Relaxed structures from a DFT study of the intrinsic stacking fault on (111) in a random zinc-blende InP0.25As0.75 alloy

They can include metastable forms and reference structures, such as a clean host or a free molecule. Learned potentials proposed many of the starting structures, and made any amorphous part.

The alloy (54 As, 72 In and 18 P atoms), relaxed in r2SCAN:
144
Lattice="12.8526 -7.4205 0 0 14.8409 0 2.1421 1.2367 21.0082" pbc="T T T"
In 8.521 -2.475 0.43
In 12.849 -2.475 0.434
In 2.201 1.199 0.433
In 6.368 1.215 0.425
In 10.692 1.283 0.423
In 4.303 4.941 0.433
In 8.598 4.913 0.404
In 12.803 4.91 0.395
In 2.159 8.667 0.421
In 4.337 -2.432 0.464
In 10.715 8.649 0.485
In 6.432 8.72 0.474
As 8.567 4.965 3.04
As 12.86 4.956 3.037
P 6.437 8.687 3.045
P 4.315 12.371 3.049
As 8.534 -2.486 3.078
As 12.838 -2.49 3.072
As 2.152 1.223 3.071
As 6.394 1.215 3.072
As 10.701 1.239 3.061
As 4.295 4.94 3.071
As 2.178 8.679 3.057
P 10.694 8.653 3.055
In 12.805 -4.996 3.92
In 8.543 2.478 3.939
In 12.858 2.479 3.935
In 2.143 6.189 3.932
In 10.718 6.23 3.908
In 6.424 6.257 3.896
In 8.572 9.843 3.895
In 4.35 9.939 3.897
In 2.206 13.563 3.914
In 6.376 -1.259 4.006
In 10.69 -1.243 3.977
In 4.279 2.472 4.028
As 6.415 6.176 6.548
As 8.573 9.913 6.542
As 12.867 -4.945 6.57
P 6.419 -1.212 6.593
P 10.686 -1.234 6.558
As 8.53 2.436 6.581
P 4.293 2.455 6.609
As 12.842 2.454 6.576
As 2.135 6.169 6.572
As 10.71 6.183 6.552
As 4.307 9.928 6.551
As 2.187 13.618 6.571
In 8.556 -2.417 7.388
In 12.789 -2.443 7.421
In 10.688 1.183 7.435
In 4.28 4.888 7.442
In 8.564 4.928 7.442
In 12.871 4.951 7.435
In 2.164 8.659 7.441
In 6.435 8.656 7.447
In 6.372 1.212 7.49
In 2.189 1.268 7.484
In 10.713 8.66 7.451
In 4.346 12.397 7.489
As 8.542 -2.457 10.042
As 12.862 -2.48 10.071
P 2.191 1.239 10.073
P 6.395 1.228 10.085
As 10.675 1.232 10.085
As 4.283 4.909 10.093
As 8.557 4.911 10.089
As 12.878 4.969 10.077
As 2.157 8.675 10.088
As 6.415 8.668 10.088
As 10.732 8.651 10.09
P 4.296 12.408 10.065
In 12.927 -4.983 10.923
In 6.386 -1.203 10.911
In 12.838 2.48 10.946
In 8.576 9.903 10.946
In 4.288 9.987 10.935
In 2.198 13.645 10.897
In 10.702 -1.253 10.954
In 4.296 2.419 10.978
In 8.495 2.426 11
In 2.152 6.189 10.987
In 6.423 6.177 10.969
In 10.703 6.166 10.968
As 2.163 13.633 13.543
As 12.886 -4.938 13.565
As 6.418 -1.199 13.552
As 10.715 -1.222 13.585
P 4.305 2.484 13.559
P 8.541 2.468 13.587
As 12.834 2.463 13.585
As 6.421 6.14 13.607
P 2.158 6.166 13.558
As 10.69 6.156 13.605
As 4.28 9.904 13.573
As 8.567 9.888 13.585
In 8.564 0.048 14.444
In 12.918 -0.04 14.425
In 4.284 0.075 14.444
In 2.21 3.73 14.395
In 4.246 7.394 14.41
In 12.851 7.413 14.445
In 2.129 11.154 14.446
In 10.717 -3.705 14.453
In 6.421 3.635 14.47
In 10.652 3.662 14.482
In 8.552 7.413 14.51
In 6.429 11.16 14.457
As 2.167 3.713 17.038
As 10.691 -3.72 17.093
As 4.295 0.033 17.082
As 8.552 0.023 17.09
As 12.851 0.004 17.063
P 6.447 3.692 17.055
P 10.676 3.715 17.059
As 4.309 7.403 17.051
P 8.568 7.383 17.078
As 12.819 7.394 17.085
As 2.118 11.142 17.085
As 6.444 11.13 17.093
In 12.861 -2.484 17.947
In 2.116 1.238 17.947
In 10.703 1.295 17.917
In 4.35 4.911 17.914
In 8.555 4.929 17.873
In 2.162 8.647 17.941
In 6.483 8.621 17.921
In 10.651 8.624 17.943
In 8.568 -2.451 18.027
In 6.428 1.297 17.999
In 12.778 4.906 17.97
In 4.285 12.38 17.951
As 8.575 4.925 20.521
P 12.837 4.935 20.548
P 8.558 -2.454 20.605
As 12.833 -2.48 20.586
As 2.149 1.232 20.584
P 6.433 1.223 20.575
As 10.691 1.25 20.557
As 4.3 4.927 20.556
As 2.137 8.674 20.574
As 6.459 8.667 20.565
As 10.7 8.66 20.586
As 4.312 12.399 20.586

The alloy (54 As, 72 In and 18 P atoms), relaxed in r2SCAN:
144
Lattice="12.8526 -7.4205 0 0 14.8409 0 -2.1421 1.2367 21.0082" pbc="T T T"
In 8.521 -2.48 0.426
In 2.194 1.198 0.429
In 6.364 1.217 0.426
In 10.69 1.281 0.423
In -0.006 4.943 0.437
In 4.298 4.945 0.429
In 8.599 4.915 0.409
In 12.798 4.91 0.396
In 2.152 8.667 0.422
In 4.329 -2.431 0.463
In 10.711 8.647 0.488
In 6.433 8.722 0.474
P 4.309 -2.471 3.047
As 8.579 4.971 3.047
P 6.448 8.688 3.045
As 0.004 12.379 3.039
As 8.543 -2.495 3.072
As 2.142 1.221 3.067
As 6.396 1.219 3.071
As 10.709 1.24 3.062
As -0.013 4.927 3.075
As 4.294 4.944 3.065
As 2.173 8.677 3.058
P 10.695 8.651 3.06
In -0.053 2.424 3.931
In 8.551 2.481 3.935
In 2.141 6.187 3.938
In 10.727 6.238 3.934
In 6.426 6.256 3.89
In 8.581 9.84 3.913
In 0.008 9.908 3.945
In 4.353 9.931 3.881
In 2.198 13.564 3.918
In 6.383 -1.266 3.981
In 10.691 -1.243 3.974
In 4.268 2.473 4.009
As 6.412 6.174 6.54
As 4.312 9.914 6.53
As 8.589 -4.932 6.567
As 2.174 -1.22 6.576
P 6.43 -1.223 6.561
P 10.688 -1.234 6.554
As 8.54 2.441 6.574
As 0.004 2.475 6.583
P 4.272 2.452 6.586
As 2.128 6.164 6.58
As 10.724 6.2 6.585
As -0.008 9.889 6.588
In 4.349 -2.45 7.432
In 8.562 -2.412 7.396
In 6.361 1.207 7.416
In 10.697 1.178 7.433
In 4.28 4.879 7.431
In 8.566 4.938 7.431
In -0.073 4.974 7.434
In 2.168 8.661 7.434
In 6.438 8.653 7.442
In 10.723 -6.171 7.527
In 2.178 1.271 7.496
In 0.021 12.375 7.492
P 10.753 -6.184 10.103
As 4.27 -2.463 10.073
As 8.587 -2.476 10.053
P 2.126 1.242 10.088
As 6.379 1.234 10.072
As 10.716 1.242 10.082
As -0.018 4.924 10.087
As 4.273 4.902 10.081
As 8.59 4.964 10.074
As 6.45 8.648 10.083
As 2.138 8.672 10.079
P 0.004 12.408 10.068
In 8.636 -4.975 10.927
In 2.101 -1.198 10.898
In 8.546 2.475 10.938
In 10.759 6.217 10.909
In -0.001 9.98 10.921
In 6.432 -1.248 10.953
In 10.713 -1.231 11.009
In 0.015 2.43 10.967
In 4.217 2.429 11.021
In 2.136 6.178 10.952
In 6.416 6.162 10.963
In 4.297 9.894 10.957
As 2.133 -1.197 13.543
As 8.597 -4.934 13.568
P 10.723 -1.253 13.574
As 6.435 -1.219 13.584
P 0.022 2.488 13.551
P 4.259 2.469 13.602
As 8.548 2.461 13.579
As 2.136 6.139 13.595
As 6.403 6.155 13.601
As 10.729 6.21 13.552
As -0.007 9.901 13.562
As 4.283 9.884 13.593
In 10.779 -3.692 14.396
In 4.28 0.045 14.443
In 8.632 -0.036 14.435
In 0.001 0.078 14.438
In 10.696 3.729 14.444
In -0.034 7.394 14.409
In 8.563 7.414 14.443
In 2.141 11.161 14.449
In 6.43 -3.702 14.457
In 2.136 3.639 14.471
In 6.372 3.663 14.486
In 4.265 7.409 14.511
As 10.741 -3.709 17.038
As 0.031 7.403 17.05
As 0.015 0.034 17.078
As 4.272 0.023 17.089
As 8.571 0.005 17.07
P 2.167 3.694 17.056
P 6.397 3.715 17.063
As 10.69 3.719 17.084
P 4.287 7.382 17.079
As 8.538 7.393 17.082
As 2.163 11.131 17.087
As 6.41 11.122 17.096
In 8.581 -2.486 17.946
In 10.736 1.225 17.942
In 6.421 1.295 17.921
In 0.069 4.912 17.914
In 4.275 4.93 17.877
In 2.203 8.625 17.922
In 6.37 8.623 17.941
In 10.687 8.656 17.945
In 0.003 12.38 17.947
In 4.284 -2.451 18.027
In 2.147 1.298 17.998
In 8.498 4.906 17.97
As 4.289 4.928 20.525
P 8.549 4.935 20.549
P 4.267 -2.453 20.605
As 8.548 -2.484 20.584
P 2.144 1.224 20.574
As 6.402 1.249 20.562
As 10.702 1.25 20.574
As 0.011 4.927 20.555
As 2.172 8.672 20.566
As 6.414 8.659 20.584
As 10.711 8.651 20.581
As 0.021 12.399 20.583

The alloy (54 As, 72 In and 18 P atoms), relaxed in r2SCAN:
144
Lattice="12.8526 -7.4205 0 0 14.8409 0 0 -2.4735 21.0078" pbc="T T T"
In 8.522 -2.48 0.424
In 12.848 -2.476 0.433
In 2.197 1.191 0.432
In 6.368 1.21 0.425
In 10.694 1.279 0.428
In 4.298 4.943 0.431
In 8.6 4.913 0.405
In 12.801 4.906 0.394
In 2.157 8.666 0.426
In 10.71 -6.2 0.486
In 4.333 -2.438 0.46
In 6.429 8.72 0.479
P 4.31 -2.477 3.043
As 8.577 4.972 3.042
As 0.008 12.375 3.036
P 10.69 -6.192 3.056
As 8.537 -2.488 3.07
As 12.84 -2.483 3.071
As 2.147 1.216 3.07
As 6.398 1.213 3.07
As 10.713 1.241 3.068
As 4.29 4.951 3.068
As 2.177 8.683 3.063
P 6.435 8.693 3.051
In 8.573 -4.996 3.901
In 12.799 -4.99 3.905
In 2.203 -1.288 3.917
In 8.551 2.481 3.929
In 2.141 6.197 3.946
In 10.73 6.23 3.926
In 6.428 6.258 3.889
In 4.347 9.939 3.911
In 6.372 -1.271 3.989
In 10.686 -1.244 3.977
In 4.276 2.477 4.003
In 0.013 9.907 3.956
As 0.004 2.484 6.549
As 6.419 6.178 6.538
As 8.576 -4.923 6.55
As 2.185 -1.24 6.576
P 6.41 -1.233 6.572
P 10.677 -1.238 6.559
As 8.538 2.439 6.567
P 4.285 2.458 6.578
As 2.128 6.18 6.59
As 10.732 6.184 6.575
As 0 9.89 6.602
As 4.302 9.932 6.569
In 8.544 -2.411 7.403
In 12.779 -2.447 7.423
In 6.366 1.196 7.414
In 10.696 1.181 7.423
In 2.176 1.264 7.429
In 4.283 4.886 7.423
In 8.57 4.933 7.43
In 6.436 8.656 7.441
In 10.718 -6.172 7.46
In 4.345 -2.439 7.519
In 2.166 8.667 7.488
In 0.031 12.377 7.511
As 10.731 -6.195 10.1
P 4.276 -2.471 10.104
As 8.529 -2.459 10.062
As 12.845 -2.454 10.075
As 2.141 1.213 10.084
As 6.403 1.194 10.069
As 10.732 1.244 10.068
As 4.274 4.946 10.07
As 8.593 4.937 10.074
P 2.152 8.697 10.065
As 6.404 8.662 10.08
P 0.05 12.367 10.092
In 8.566 -4.948 10.942
In 8.554 2.448 10.945
In 10.782 6.139 10.937
In 2.139 6.267 10.913
In 0.051 9.925 10.896
In 4.242 9.929 10.91
In 2.161 -1.281 10.968
In 6.365 -1.273 11.022
In 10.686 -1.231 10.963
In 0.016 2.487 10.994
In 4.281 2.465 10.974
In 6.434 6.173 10.95
As 0.017 9.919 13.542
As 8.575 -4.925 13.577
P 2.165 -1.223 13.552
P 6.403 -1.239 13.603
As 10.69 -1.249 13.597
As 4.281 2.429 13.611
As 8.544 2.442 13.589
P 0.019 2.459 13.564
As 2.136 6.188 13.556
As 6.424 6.169 13.588
As 10.741 6.189 13.574
As 4.273 9.933 13.552
In 10.777 -3.751 14.431
In 6.422 -3.663 14.445
In 0.069 0.021 14.392
In 12.844 0.02 14.443
In 2.107 3.685 14.414
In 10.703 3.697 14.444
In 4.283 7.447 14.447
In 8.571 7.43 14.446
In 2.138 11.208 14.438
In 4.278 -0.074 14.475
In 8.512 -0.042 14.491
In 6.414 3.698 14.514
As 0.028 0.006 17.036
As 6.413 -3.684 17.09
As 10.713 -3.703 17.068
P 4.307 -0.014 17.059
P 8.537 0.01 17.066
As 12.831 0.015 17.083
As 2.171 3.697 17.053
P 6.429 3.675 17.081
As 10.677 3.685 17.083
As 4.303 7.423 17.085
As 8.551 7.416 17.088
As 2.153 11.168 17.077
In 10.721 -6.193 17.947
In 8.564 -2.412 17.919
In 2.209 1.203 17.917
In 6.414 1.222 17.881
In 0.023 4.941 17.941
In 4.344 4.917 17.921
In 8.51 4.919 17.941
In 12.826 4.95 17.943
In 2.145 8.672 17.946
In 4.287 -2.412 17.998
In 10.64 1.198 17.972
In 6.426 8.681 18.023
As 6.43 1.213 20.529
P 10.693 1.221 20.55
As 10.692 -6.198 20.585
P 4.289 -2.493 20.573
As 8.55 -2.463 20.56
As 12.847 -2.459 20.573
As 2.155 1.21 20.558
As 8.553 4.948 20.584
As 4.315 4.958 20.565
As 2.167 8.684 20.581
P 6.413 8.673 20.602
As 0.002 12.358 20.58

The alloy (54 As, 72 In and 18 P atoms), relaxed in r2SCAN:
144
Lattice="12.8526 -7.4205 0 0 14.8409 0 -2.1421 1.2367 21.008" pbc="T T T"
In 8.522 -2.477 0.428
In 2.198 1.192 0.437
In 6.371 1.215 0.422
In 10.696 1.28 0.428
In -0.003 4.94 0.432
In 4.303 4.94 0.431
In 8.602 4.915 0.404
In 12.804 4.908 0.402
In 2.156 8.661 0.42
In 4.331 -2.432 0.468
In 10.712 8.646 0.481
In 6.431 8.72 0.477
As 8.574 4.976 3.042
P 6.433 8.694 3.049
As 0.004 12.377 3.045
P 4.306 -2.467 3.052
As 8.535 -2.482 3.074
As 2.147 1.217 3.076
As 6.402 1.22 3.068
As 10.709 1.237 3.069
As -0.017 4.926 3.07
As 4.294 4.943 3.069
As 2.171 8.669 3.055
P 10.687 8.657 3.052
In -0.054 2.421 3.913
In 8.553 2.488 3.928
In 2.139 6.18 3.935
In 10.723 6.242 3.917
In 6.425 6.261 3.888
In 0.012 9.902 3.942
In 4.336 9.937 3.884
In 8.569 9.851 3.895
In 2.197 13.56 3.929
In 6.375 -1.259 3.989
In 10.69 -1.248 3.974
In 4.28 2.471 4.005
As 8.572 -4.919 6.537
P 10.691 -1.244 6.548
As 6.422 6.181 6.53
As 4.29 9.922 6.529
As 2.177 -1.226 6.583
P 6.418 -1.213 6.565
P 4.293 2.444 6.574
As 8.544 2.446 6.559
As 0.005 2.472 6.554
As 2.128 6.159 6.569
As 10.719 6.205 6.557
As 0.004 9.875 6.577
In 10.723 -3.661 7.424
In 6.423 -3.643 7.403
In 8.568 -0.063 7.394
In 2.197 3.659 7.425
In 6.373 3.685 7.416
In 10.696 3.71 7.417
In -0.062 7.372 7.43
In 4.279 7.435 7.416
In 8.558 7.438 7.441
In 0.013 0.008 7.496
In 4.341 0.029 7.474
In 2.147 11.133 7.489
As 6.395 -3.682 10.047
As 8.563 -0.013 10.049
As 10.732 -3.716 10.079
P 0.033 -0.002 10.076
P 4.271 0.008 10.062
As 2.16 3.655 10.078
As 6.398 3.692 10.069
As 10.735 3.732 10.058
As -0.002 7.419 10.078
As 4.271 7.436 10.06
As 8.576 7.423 10.079
P 2.145 11.164 10.065
In 8.547 -4.925 10.94
In 2.155 -1.228 10.876
In 6.369 -1.198 10.924
In 8.579 2.482 10.928
In 2.147 6.149 10.948
In 10.774 6.223 10.923
In 0.056 9.929 10.918
In 4.23 9.929 10.924
In 10.706 -1.238 11.006
In 0.014 2.412 10.978
In 4.288 2.406 11.016
In 6.414 6.18 10.959
As 2.144 -1.201 13.534
As 8.578 -4.926 13.585
P 10.723 -1.254 13.578
As 6.424 -1.209 13.568
P 0.019 2.485 13.565
P 4.274 2.463 13.605
As 8.557 2.463 13.576
As 2.138 6.131 13.597
As 6.402 6.157 13.603
As 10.729 6.214 13.568
As 0.006 9.89 13.567
As 4.271 9.887 13.573
In 10.771 -3.693 14.399
In 8.627 -0.036 14.425
In 0.01 0.072 14.438
In 10.708 3.726 14.441
In -0.032 7.386 14.416
In 8.558 7.419 14.45
In 6.41 -3.69 14.452
In 4.28 0.045 14.456
In 2.143 3.631 14.467
In 6.381 3.664 14.488
In 4.263 7.413 14.503
In 2.143 11.162 14.457
As 10.737 -3.708 17.042
As 0.017 0.033 17.078
As 4.27 0.024 17.099
As 8.566 0.005 17.062
P 2.168 3.692 17.053
P 6.4 3.718 17.064
As 10.691 3.718 17.082
As 0.029 7.399 17.055
P 4.284 7.386 17.071
As 8.534 7.396 17.089
As 2.16 11.132 17.093
As 6.398 11.129 17.092
In 8.575 -2.484 17.943
In 10.732 1.224 17.938
In 6.422 1.298 17.921
In 0.07 4.906 17.916
In 4.275 4.933 17.872
In 2.201 8.624 17.921
In 6.365 8.629 17.939
In 10.688 8.655 17.945
In 4.279 -2.448 18.036
In 2.145 1.299 18.003
In 8.502 4.907 17.972
In 0.001 12.38 17.952
As 4.294 4.926 20.521
P 4.269 -2.454 20.612
As 8.548 -2.484 20.581
P 2.15 1.222 20.577
As 6.41 1.249 20.56
As 10.704 1.246 20.571
As 0.017 4.919 20.558
P 8.556 4.932 20.551
As 10.716 8.648 20.583
As 2.176 8.666 20.564
As 6.413 8.66 20.582
As 0.026 12.395 20.587

The alloy (54 As, 72 In and 18 P atoms), relaxed in r2SCAN:
144
Lattice="12.8526 -7.4205 0 0 14.8409 0 0 -2.4735 21.0076" pbc="T T T"
In 8.519 -2.474 0.423
In 12.846 -2.478 0.439
In 2.198 1.194 0.437
In 6.37 1.217 0.422
In 10.696 1.282 0.425
In 4.301 4.942 0.436
In 8.602 4.919 0.408
In 12.803 4.912 0.4
In 2.156 8.666 0.419
In 10.709 -6.192 0.484
In 4.33 -2.431 0.465
In 6.428 8.725 0.472
As 8.578 4.973 3.046
P 6.432 8.692 3.045
As 0.007 12.375 3.043
P 10.686 -6.187 3.055
P 4.308 -2.472 3.05
As 8.535 -2.486 3.069
As 12.836 -2.499 3.077
As 2.151 1.213 3.076
As 6.404 1.216 3.067
As 10.715 1.233 3.065
As 4.298 4.936 3.074
As 2.175 8.668 3.055
In 8.566 -4.992 3.895
In 12.801 -5.007 3.913
In 2.2 -1.284 3.927
In 8.558 2.482 3.924
In 2.143 6.178 3.931
In 10.728 6.239 3.921
In 6.427 6.261 3.884
In 0.015 9.901 3.941
In 4.338 9.936 3.892
In 6.376 -1.263 3.983
In 10.688 -1.25 3.974
In 4.282 2.463 4.013
As 8.564 -4.917 6.536
P 10.683 -1.241 6.549
As 6.422 6.186 6.525
As 4.291 9.93 6.539
As 2.179 -1.224 6.582
P 6.414 -1.215 6.558
P 4.293 2.436 6.585
As 8.547 2.443 6.554
As 0.005 2.462 6.554
As 2.13 6.164 6.563
As 10.725 6.205 6.563
As 0.007 9.884 6.576
In 10.722 -3.663 7.41
In 6.424 -3.633 7.418
In 8.555 -0.063 7.397
In 12.79 -0.042 7.413
In 2.193 3.662 7.416
In 6.378 3.687 7.401
In 10.693 3.709 7.42
In 4.28 7.44 7.415
In 8.561 7.439 7.436
In 0.02 0.001 7.513
In 4.343 0.012 7.487
In 2.147 11.142 7.499
As 6.409 3.694 10.049
As 6.399 -3.663 10.066
As 10.73 -3.72 10.061
P 0.044 -0.016 10.096
P 4.279 -0.023 10.078
As 8.538 -0.016 10.055
As 12.846 0.007 10.057
As 2.152 3.661 10.066
As 10.729 3.728 10.062
As 4.275 7.442 10.059
As 8.582 7.425 10.074
P 2.143 11.177 10.078
In 8.55 -4.924 10.932
In 2.164 -1.229 10.946
In 4.293 2.395 10.949
In 8.575 2.474 10.935
In 2.139 6.161 10.929
In 6.421 6.177 10.946
In 10.771 6.217 10.931
In 0.055 9.93 10.912
In 4.232 9.939 10.919
In 6.373 -1.197 11.015
In 10.698 -1.235 10.962
In 0.008 2.409 10.965
P 2.167 -1.213 13.543
P 0.014 2.444 13.548
As 8.57 -4.922 13.575
P 6.405 -1.222 13.605
As 10.692 -1.248 13.601
As 4.283 2.416 13.598
As 8.55 2.448 13.586
As 2.134 6.168 13.575
As 6.421 6.169 13.589
As 10.736 6.205 13.578
As 0.02 9.92 13.56
As 4.274 9.933 13.564
In 10.778 -3.757 14.422
In 6.423 -3.651 14.44
In 0.07 0.018 14.4
In 2.104 3.662 14.41
In 10.704 3.707 14.441
In 2.141 11.218 14.436
In 4.278 -0.073 14.485
In 8.516 -0.035 14.493
In 12.846 0.016 14.451
In 6.411 3.693 14.505
In 4.279 7.442 14.45
In 8.565 7.436 14.453
As 0.029 0.002 17.043
As 6.414 -3.682 17.087
As 10.714 -3.708 17.06
P 4.307 -0.017 17.066
P 8.54 0.011 17.067
As 12.832 0.009 17.09
As 2.17 3.683 17.05
P 6.427 3.671 17.073
As 10.677 3.686 17.082
As 4.301 7.418 17.088
As 8.546 7.416 17.093
As 2.154 11.17 17.077
In 10.72 -6.195 17.945
In 8.567 -2.413 17.915
In 2.209 1.197 17.927
In 6.416 1.222 17.88
In 0.024 4.932 17.939
In 4.341 4.91 17.918
In 8.507 4.916 17.938
In 12.826 4.947 17.948
In 2.145 8.673 17.947
In 4.288 -2.414 18.002
In 10.642 1.2 17.973
In 6.422 8.684 18.024
As 6.434 1.22 20.527
As 10.689 -6.191 20.583
P 4.29 -2.487 20.576
As 8.551 -2.457 20.555
As 12.847 -2.461 20.571
As 2.155 1.214 20.566
P 10.696 1.227 20.552
As 4.315 4.957 20.562
As 8.552 4.953 20.582
As 2.166 8.689 20.583
P 6.409 8.681 20.603
As 0.002 12.363 20.585

The alloy (54 As, 72 In and 18 P atoms), relaxed in r2SCAN:
144
Lattice="12.8526 -7.4205 0 0 14.8409 0 2.1421 1.2367 21.0085" pbc="T T T"
In 8.519 -2.476 0.423
In 12.846 -2.481 0.436
In 2.198 1.193 0.438
In 6.368 1.214 0.42
In 10.693 1.28 0.427
In 4.3 4.939 0.428
In 8.597 4.916 0.406
In 12.801 4.908 0.402
In 2.153 8.661 0.421
In 4.331 -2.433 0.468
In 10.709 8.647 0.485
In 6.426 8.72 0.474
As 8.575 4.978 3.043
As 12.862 4.957 3.044
P 6.433 8.692 3.046
As 8.539 -2.482 3.069
As 12.84 -2.494 3.074
As 2.156 1.218 3.077
As 6.406 1.219 3.066
As 10.714 1.238 3.066
As 4.3 4.942 3.067
As 2.173 8.671 3.057
P 10.692 8.657 3.056
P 4.313 12.372 3.053
In 12.806 -5.001 3.915
In 8.557 2.489 3.921
In 12.865 2.483 3.945
In 2.145 6.181 3.931
In 10.726 6.239 3.916
In 6.425 6.261 3.893
In 8.569 9.85 3.887
In 4.339 9.936 3.889
In 2.203 13.559 3.925
In 6.38 -1.259 3.989
In 10.692 -1.246 3.974
In 4.287 2.473 4.01
P 10.687 -1.237 6.549
As 6.418 6.179 6.538
As 4.289 9.919 6.535
As 8.562 9.917 6.526
As 12.861 -4.952 6.556
P 6.418 -1.212 6.565
P 4.298 2.448 6.581
As 8.544 2.449 6.551
As 12.852 2.458 6.581
As 2.132 6.162 6.564
As 10.714 6.195 6.556
As 2.178 13.613 6.578
In 10.714 -3.663 7.398
In 8.563 -0.051 7.396
In 12.797 -0.047 7.424
In 2.2 3.667 7.426
In 6.383 3.682 7.427
In 10.688 3.704 7.433
In 4.278 7.433 7.433
In 8.558 7.436 7.437
In 6.422 11.199 7.404
In 4.339 0.028 7.47
In 12.861 7.418 7.487
In 2.145 11.133 7.489
As 10.717 -3.719 10.045
As 6.398 11.16 10.048
P 4.268 0.005 10.057
As 8.554 0.01 10.053
As 12.86 0.002 10.071
As 2.161 3.668 10.078
As 6.42 3.686 10.082
As 10.722 3.722 10.079
As 4.274 7.434 10.081
As 8.582 7.421 10.076
P 12.877 7.399 10.065
P 2.14 11.164 10.065
In 12.852 -5.015 10.916
In 6.371 -1.195 10.922
In 12.905 2.509 10.922
In 10.767 6.213 10.94
In 4.229 9.938 10.925
In 8.549 9.91 10.937
In 2.153 13.612 10.876
In 10.702 -1.239 10.951
In 4.295 2.407 10.994
In 8.583 2.48 11.013
In 2.142 6.157 10.981
In 6.429 6.176 10.965
As 2.154 13.629 13.535
As 12.866 -4.943 13.566
As 6.415 -1.193 13.567
As 10.716 -1.217 13.589
P 4.306 2.481 13.576
P 8.562 2.479 13.603
As 12.851 2.466 13.572
As 6.423 6.137 13.61
P 2.158 6.158 13.559
As 10.7 6.167 13.589
As 4.27 9.893 13.572
As 8.558 9.888 13.583
In 12.923 -0.036 14.419
In 4.274 0.07 14.447
In 8.567 0.055 14.447
In 2.199 3.722 14.39
In 4.245 7.385 14.414
In 10.705 -3.702 14.457
In 6.429 3.634 14.474
In 10.675 3.674 14.479
In 8.557 7.413 14.503
In 12.852 7.414 14.457
In 2.133 11.156 14.456
In 6.419 11.159 14.451
As 2.166 3.711 17.035
As 10.689 -3.716 17.096
As 4.293 0.033 17.085
As 8.557 0.027 17.093
As 12.855 0.008 17.058
P 6.452 3.693 17.058
P 10.688 3.722 17.057
As 4.312 7.399 17.054
P 8.573 7.384 17.072
As 12.823 7.395 17.093
As 2.122 11.144 17.093
As 6.443 11.129 17.089
In 12.862 -2.481 17.943
In 10.709 1.301 17.914
In 4.35 4.906 17.915
In 8.562 4.931 17.872
In 2.165 8.646 17.941
In 6.486 8.621 17.918
In 10.652 8.627 17.942
In 8.564 -2.449 18.027
In 2.118 1.24 17.954
In 6.428 1.297 17.999
In 12.784 4.909 17.979
In 4.288 12.38 17.957
As 8.574 4.926 20.52
P 8.55 -2.454 20.606
As 12.83 -2.483 20.582
As 2.144 1.23 20.59
P 6.43 1.22 20.575
As 10.691 1.25 20.554
As 4.295 4.92 20.557
P 12.834 4.934 20.556
As 2.132 8.667 20.573
As 6.454 8.665 20.562
As 10.694 8.661 20.584
As 4.307 12.395 20.591
